Relaxed structures: Fe7Pd9

In Fe7Pd9, every Pd atom was replaced by Co, Ni, Pt or Au. Each began in the structure of Fe7Pd9, and the atoms and the lattice relaxed within its symmetry.

Fe7Co9 (I4/mmm), spin-polarized, relaxed in PBEsol (doubtful):
{"group": "I4/mmm", "cell": {"a": 6.936, "c": 6.813}, "sites": [["Co", "2b", 0, 0, 0.5], ["Co", "16n", 0, 0.2515, 0.2474], ["Fe", "2a", 0, 0, 0], ["Fe", "4c", 0, 0.5, 0], ["Fe", "8h", 0.2489, 0.2489, 0.5]]}

Fe7Ni9 (I4/mmm), spin-polarized, not the ground state, relaxed in PBEsol (doubtful):
{"group": "I4/mmm", "cell": {"a": 6.969, "c": 7.003}, "sites": [["Fe", "2a", 0, 0, 0], ["Fe", "4c", 0, 0.5, 0], ["Fe", "8h", 0.2494, 0.2494, 0], ["Ni", "2b", 0, 0, 0.5], ["Ni", "16n", 0, 0.2517, 0.2507]]}

Fe7Pt9 (I4/mmm), spin-polarized, not the ground state, relaxed in PBEsol:
{"group": "I4/mmm", "cell": {"a": 7.726, "c": 7.311}, "sites": [["Fe", "2a", 0, 0, 0], ["Fe", "4c", 0, 0.5, 0], ["Fe", "8h", 0.2467, 0.2467, 0.5], ["Pt", "2b", 0, 0, 0.5], ["Pt", "16n", 0, 0.2526, 0.2403]]}

Fe7Pt9 (I4/mmm), spin-polarized, not the ground state, relaxed in HSE06:
{"group": "I4/mmm", "cell": {"a": 8.116, "c": 7.117}, "sites": [["Fe", "2a", 0, 0, 0], ["Fe", "4c", 0, 0.5, 0], ["Fe", "8h", 0.2382, 0.2382, 0.5], ["Pt", "2b", 0, 0, 0.5], ["Pt", "16n", 0, 0.2529, 0.2353]]}

Fe7Au9 (I4/mmm), spin-polarized, not the ground state, unstable to distortion according to a learned potential, relaxed in PBEsol:
{"group": "I4/mmm", "cell": {"a": 9.413, "c": 5.444}, "sites": [["Au", "2b", 0, 0, 0.5], ["Au", "16n", 0, 0.2563, 0.2474], ["Fe", "2a", 0, 0, 0], ["Fe", "4c", 0, 0.5, 0], ["Fe", "8h", 0.2498, 0.2498, 0.5]]}

Fe7Au9 (I4/mmm), held on the lattice of Fe7Pd9, spin-polarized, relaxed in r2SCAN:
{"group": "I4/mmm", "cell": {"a": 8.035, "c": 6.985}, "sites": [["Au", "2b", 0, 0, 0.5], ["Au", "16n", 0, 0.2534, 0.235], ["Fe", "2a", 0, 0, 0], ["Fe", "4c", 0, 0.5, 0], ["Fe", "8h", 0.2426, 0.2426, 0.5]]}

Fe7Au9 (I4/mmm), held on the lattice of Fe7Pd9, spin-polarized, relaxed in PBEsol (doubtful):
{"group": "I4/mmm", "cell": {"a": 7.729, "c": 7.19}, "sites": [["Au", "2b", 0, 0, 0.5], ["Au", "16n", 0, 0.2538, 0.2426], ["Fe", "2a", 0, 0, 0], ["Fe", "4c", 0, 0.5, 0], ["Fe", "8h", 0.2476, 0.2476, 0]]}

Fe7Au9 (I4/mmm), held on the lattice of Fe7Pd9, spin-polarized, relaxed in HSE06:
{"group": "I4/mmm", "cell": {"a": 8.247, "c": 6.908}, "sites": [["Au", "2b", 0, 0, 0.5], ["Au", "16n", 0, 0.2541, 0.2306], ["Fe", "2a", 0, 0, 0], ["Fe", "4c", 0, 0.5, 0], ["Fe", "8h", 0.2375, 0.2375, 0.5]]}
